Relaxed structures: P63/mmc Tl(0001) on R-3c In5Cl9(10-11)

8 cells of Tl(0001) on 1 of In5Cl9(10-11), with [5-4-10] along [1-10-1]; the film is strained by +0.8% and −3.1% in the plane and +1.6% along its normal. The learned potential PET-MAD placed the film on the substrate, for up to three pairs of terminations. DFT then relaxed up to 6 Å on each side of the interface, with the rest of the substrate held and the rest of the film rigid, and the same atoms of each slab alone.

The interface (36 Cl, 20 In and 40 Tl atoms), relaxed in r2SCAN+rVV10:
96
Lattice="9.1239 0 0 0.9469 9.0746 0 0 0 48" pbc="T T F"
Cl 2.368 8.565 7.391
Cl 7.977 8.559 9.025
Cl 8.801 2.598 9.067
In 0.363 0.292 9.363
In 4.637 7.398 9.483
Cl 7.328 5.295 10.382
Cl 1.488 6.905 10.426
Cl 2.474 0.838 10.588
In 6.17 2.388 10.652
In 8.195 7.344 11.329
Cl 8.372 0.577 11.92
In 0.986 3.683 12.033
Cl 4.034 5.155 12.017
Cl 6.075 8.334 12.091
Cl 6.969 3.365 13.546
Cl 8.946 6.507 13.518
In 2.754 8.055 13.497
Cl 3.715 2.031 13.68
In 4.828 4.351 14.187
Cl 0.462 1.792 14.951
In 6.438 0.298 15.111
Cl 2.397 4.783 15.111
Cl 5.573 6.396 15.271
In 2.574 2.32 16.035
Cl 5.006 3.199 16.552
In 8.263 4.694 16.605
Cl 1.011 7.575 16.566
Cl 3.379 0.112 16.663
Cl 7.639 1.594 18.076
In 3.701 6.087 18.135
Cl 1.83 3.206 18.174
Cl 6.959 7.582 18.187
In 9.39 8.461 18.704
Cl 6.392 4.385 19.469
In 4.58 1.408 19.628
Cl 9.568 5.998 19.628
Cl 2.378 8.989 19.788
In 7.136 6.431 20.552
In 9.287 2.715 20.961
Cl 8.243 8.775 21.053
Cl 3.052 4.279 21.189
Cl 4.994 7.416 21.247
In 1.753 7.125 22.575
Cl 5.891 2.465 22.657
Cl 2.679 1.087 22.774
Cl 7.945 5.666 22.759
In 3.77 3.474 23.4
Cl 8.522 0.801 24.029
In 5.873 8.298 24.06
Cl 1.376 3.891 24.213
Cl 4.714 5.468 24.448
In 1.54 1.346 25.133
In 7.259 3.546 25.111
Cl 3.964 2.212 25.706
Cl 3.148 8.161 25.741
Cl 0.42 2.254 27.083
Tl 6.756 5.616 29.052
Tl 3.504 6.738 29.103
Tl 4.135 3.304 29.189
Tl 9.325 7.972 29.207
Tl 5.976 8.964 29.156
Tl 0.917 4.589 29.377
Tl 7.374 2.233 29.462
Tl 1.795 1 29.623
Tl 4.619 5.44 31.98
Tl 7.162 7.733 31.99
Tl 5.272 2.039 32.103
Tl 7.865 4.396 32.083
Tl 1.347 6.696 32.074
Tl 8.667 0.949 32.18
Tl 2.06 3.254 32.164
Tl 3.927 8.752 32.225
Tl 1.745 1.065 34.922
Tl 7.566 2.199 34.922
Tl 4.263 3.333 34.922
Tl 0.96 4.468 34.922
Tl 6.781 5.602 34.922
Tl 3.478 6.736 34.922
Tl 9.298 7.871 34.922
Tl 5.995 9.005 34.922
Tl 8.864 0.765 37.728
Tl 5.561 1.899 37.728
Tl 2.258 3.034 37.728
Tl 8.079 4.168 37.728
Tl 4.776 5.303 37.728
Tl 1.473 6.437 37.728
Tl 7.294 7.571 37.728
Tl 3.991 8.706 37.728
Tl 1.74 1.065 40.572
Tl 7.561 2.2 40.572
Tl 4.258 3.334 40.572
Tl 0.955 4.468 40.572
Tl 6.775 5.603 40.572
Tl 3.472 6.737 40.572
Tl 9.293 7.871 40.572
Tl 5.99 9.006 40.572

The strained slab of P63/mmc Tl(0001) alone (40 Tl atoms), relaxed in r2SCAN+rVV10:
40
Lattice="9.1239 0 0 0.9469 9.0746 0 0 0 25.6" pbc="T T F"
Tl 1.722 1.06 7.207
Tl 7.543 2.196 7.205
Tl 4.24 3.329 7.198
Tl 0.938 4.465 7.205
Tl 6.759 5.598 7.207
Tl 3.455 6.731 7.202
Tl 9.276 7.868 7.203
Tl 5.973 9.001 7.202
Tl 8.664 0.958 9.995
Tl 5.356 2.09 9.991
Tl 2.058 3.225 9.993
Tl 7.877 4.357 9.996
Tl 4.575 5.493 9.992
Tl 1.269 6.627 9.992
Tl 7.093 7.764 9.994
Tl 3.788 8.892 9.994
Tl 1.678 1.081 12.808
Tl 7.499 2.215 12.808
Tl 4.195 3.349 12.808
Tl 0.892 4.484 12.808
Tl 6.713 5.618 12.808
Tl 3.41 6.752 12.808
Tl 9.231 7.887 12.808
Tl 5.928 9.021 12.808
Tl 8.797 0.781 15.614
Tl 5.494 1.916 15.614
Tl 2.191 3.05 15.614
Tl 8.012 4.184 15.614
Tl 4.709 5.319 15.614
Tl 1.406 6.453 15.614
Tl 7.226 7.587 15.614
Tl 3.923 8.722 15.614
Tl 1.672 1.081 18.458
Tl 7.493 2.216 18.458
Tl 4.19 3.35 18.458
Tl 0.887 4.484 18.458
Tl 6.708 5.619 18.458
Tl 3.405 6.753 18.458
Tl 9.226 7.887 18.458
Tl 5.922 9.022 18.458

The interface (36 Cl, 20 In and 40 Tl atoms), relaxed in r2SCAN+rVV10:
96
Lattice="9.1239 0 0 0.9469 9.0746 0 0 0 48" pbc="T T F"
Cl 1.938 8.443 7.119
In 9.223 5.989 7.724
Cl 8.779 2.614 8.752
Cl 7.958 8.536 8.863
In 0.42 0.363 9.227
Cl 7.39 5.328 10.175
Cl 1.449 6.865 10.205
Cl 2.513 0.908 10.339
In 5.847 2.306 10.547
In 8.152 7.384 11.224
Cl 8.446 0.589 11.678
Cl 4.066 5.149 11.885
In 0.988 3.638 11.999
Cl 6.117 8.448 12.011
In 2.993 8.046 13.141
Cl 6.954 3.341 13.387
Cl 8.98 6.526 13.352
Cl 3.7 2.031 13.535
In 4.828 4.351 14.059
Cl 0.462 1.792 14.824
In 6.438 0.298 14.983
Cl 2.397 4.783 14.983
Cl 5.573 6.396 15.143
In 2.574 2.32 15.907
Cl 5.006 3.199 16.425
Cl 1.011 7.575 16.438
Cl 3.379 0.112 16.535
In 8.263 4.694 16.477
Cl 7.639 1.594 17.949
Cl 1.83 3.206 18.046
In 3.701 6.087 18.007
Cl 6.959 7.582 18.059
In 9.39 8.461 18.577
Cl 6.392 4.385 19.341
In 4.58 1.408 19.5
Cl 9.568 5.998 19.5
Cl 2.378 8.989 19.66
In 7.136 6.431 20.424
Cl 8.245 8.765 20.93
Cl 3.035 3.992 21.037
In 9.246 2.868 21.063
Cl 5.004 7.435 21.064
In 1.726 7.198 22.385
Cl 7.883 5.643 22.591
Cl 5.79 2.277 22.663
Cl 2.618 0.856 22.877
In 3.716 3.372 23.32
In 6.18 8.575 23.759
Cl 1.188 3.675 23.936
Cl 8.503 0.273 24.09
Cl 4.31 5.556 24.21
In 1.353 1.294 25.134
Cl 3.72 2.385 25.716
Cl 3.19 8.305 26.135
In 2.418 5.36 26.701
Cl 9.318 2.416 26.943
Tl 5.245 1.867 29.316
Tl 4.499 5.25 29.314
Tl 6.885 7.538 29.344
Tl 3.596 8.626 29.376
Tl 7.707 4.102 29.517
Tl 8.489 0.64 29.574
Tl 1.971 2.94 29.61
Tl 0.985 6.36 29.554
Tl 3.3 6.403 32.133
Tl 4.177 3.069 32.224
Tl 6.565 5.37 32.25
Tl 5.826 8.756 32.197
Tl 1.591 0.751 32.31
Tl 7.387 1.937 32.31
Tl 0.775 4.183 32.333
Tl 9.054 7.566 32.314
Tl 8.548 0.638 35.087
Tl 5.245 1.772 35.087
Tl 1.942 2.906 35.087
Tl 7.763 4.041 35.087
Tl 4.46 5.175 35.087
Tl 1.156 6.309 35.087
Tl 6.977 7.444 35.087
Tl 3.674 8.578 35.087
Tl 1.436 0.944 37.894
Tl 7.257 2.078 37.894
Tl 3.954 3.212 37.894
Tl 0.65 4.347 37.894
Tl 6.471 5.481 37.894
Tl 3.168 6.615 37.894
Tl 8.989 7.75 37.894
Tl 5.686 8.884 37.894
Tl 8.548 0.632 40.737
Tl 5.245 1.767 40.737
Tl 1.942 2.901 40.737
Tl 7.763 4.035 40.737
Tl 4.46 5.17 40.737
Tl 1.157 6.304 40.737
Tl 6.977 7.439 40.737
Tl 3.674 8.573 40.737

The slab of R-3c In5Cl9(10-11) alone (36 Cl and 20 In atoms), relaxed in r2SCAN+rVV10:
56
Lattice="9.1239 0 0 0.9469 9.0746 0 0 0 33.6" pbc="T T F"
Cl 1.938 8.443 6.678
In 9.223 5.989 7.284
Cl 8.779 2.614 8.311
Cl 7.958 8.536 8.422
In 0.42 0.363 8.786
Cl 7.39 5.328 9.734
Cl 1.449 6.865 9.764
Cl 2.513 0.908 9.898
In 5.847 2.306 10.107
In 8.152 7.384 10.784
Cl 8.446 0.589 11.237
Cl 4.066 5.149 11.444
In 0.988 3.638 11.559
Cl 6.117 8.448 11.57
In 2.993 8.046 12.701
Cl 6.954 3.341 12.946
Cl 8.98 6.526 12.912
Cl 3.7 2.031 13.095
In 4.828 4.351 13.619
Cl 0.462 1.792 14.383
In 6.438 0.298 14.543
Cl 2.397 4.783 14.543
Cl 5.573 6.396 14.702
In 2.574 2.32 15.467
Cl 5.006 3.199 15.984
In 8.263 4.694 16.036
Cl 1.011 7.575 15.997
Cl 3.379 0.112 16.094
Cl 7.639 1.594 17.508
Cl 1.83 3.206 17.605
In 3.701 6.087 17.566
Cl 6.959 7.582 17.619
In 9.39 8.461 18.136
Cl 6.392 4.385 18.9
In 4.58 1.408 19.06
Cl 9.568 5.998 19.06
Cl 2.378 8.989 19.219
In 7.136 6.431 19.984
Cl 8.261 8.745 20.507
Cl 2.978 4.262 20.673
Cl 5.011 7.451 20.666
In 8.945 2.736 20.943
Cl 5.832 2.296 21.99
In 1.829 7.133 21.979
Cl 7.9 5.617 22.149
Cl 2.596 1.104 22.325
In 3.819 3.403 22.793
In 5.984 8.497 23.358
Cl 8.517 0.823 23.671
Cl 1.393 3.899 23.803
Cl 4.575 5.464 23.832
In 1.485 1.345 24.778
Cl 4.014 2.242 25.133
Cl 3.204 8.169 25.221
In 2.748 4.754 26.291
Cl 0.941 2.334 26.901
